Relaxed structures: TaV2W2Si10

In TaV2W2Si10, every W atom was replaced by Ti, Nb or Mo. Each began in the structure of TaV2W2Si10, and the atoms and the lattice relaxed within its symmetry.

TaV2W2Si10 (I4/mmm), relaxed in PBEsol (VASP):
{"group": "I4/mmm", "cell": {"a": 3.178, "c": 39.343}, "sites": [["Si", "4e", 0, 0, 0.0694], ["Si", "4e", 0, 0, 0.1326], ["Si", "4e", 0, 0, 0.2669], ["Si", "4e", 0, 0, 0.334], ["Si", "4e", 0, 0, 0.4635], ["Ta", "2a", 0, 0, 0], ["V", "4e", 0, 0, 0.3986], ["W", "4e", 0, 0, 0.2002]]}

TaV2Ti2Si10 (I4/mmm), relaxed in PBEsol (VASP):
{"group": "I4/mmm", "cell": {"a": 3.161, "c": 40.451}, "sites": [["Si", "4e", 0, 0, 0.0683], ["Si", "4e", 0, 0, 0.1304], ["Si", "4e", 0, 0, 0.2661], ["Si", "4e", 0, 0, 0.3375], ["Si", "4e", 0, 0, 0.4642], ["Ta", "2a", 0, 0, 0], ["Ti", "4e", 0, 0, 0.1982], ["V", "4e", 0, 0, 0.4011]]}

TaV2Nb2Si10 (I4/mmm), relaxed in PBEsol (VASP):
{"group": "I4/mmm", "cell": {"a": 3.2, "c": 40.14}, "sites": [["Nb", "4e", 0, 0, 0.1985], ["Si", "4e", 0, 0, 0.0681], ["Si", "4e", 0, 0, 0.1304], ["Si", "4e", 0, 0, 0.2664], ["Si", "4e", 0, 0, 0.3369], ["Si", "4e", 0, 0, 0.4645], ["Ta", "2a", 0, 0, 0], ["V", "4e", 0, 0, 0.4009]]}

TaV2Mo2Si10 (I4/mmm), relaxed in PBEsol (VASP):
{"group": "I4/mmm", "cell": {"a": 3.172, "c": 39.385}, "sites": [["Mo", "4e", 0, 0, 0.2002], ["Si", "4e", 0, 0, 0.0695], ["Si", "4e", 0, 0, 0.1329], ["Si", "4e", 0, 0, 0.267], ["Si", "4e", 0, 0, 0.3336], ["Si", "4e", 0, 0, 0.4634], ["Ta", "2a", 0, 0, 0], ["V", "4e", 0, 0, 0.3986]]}
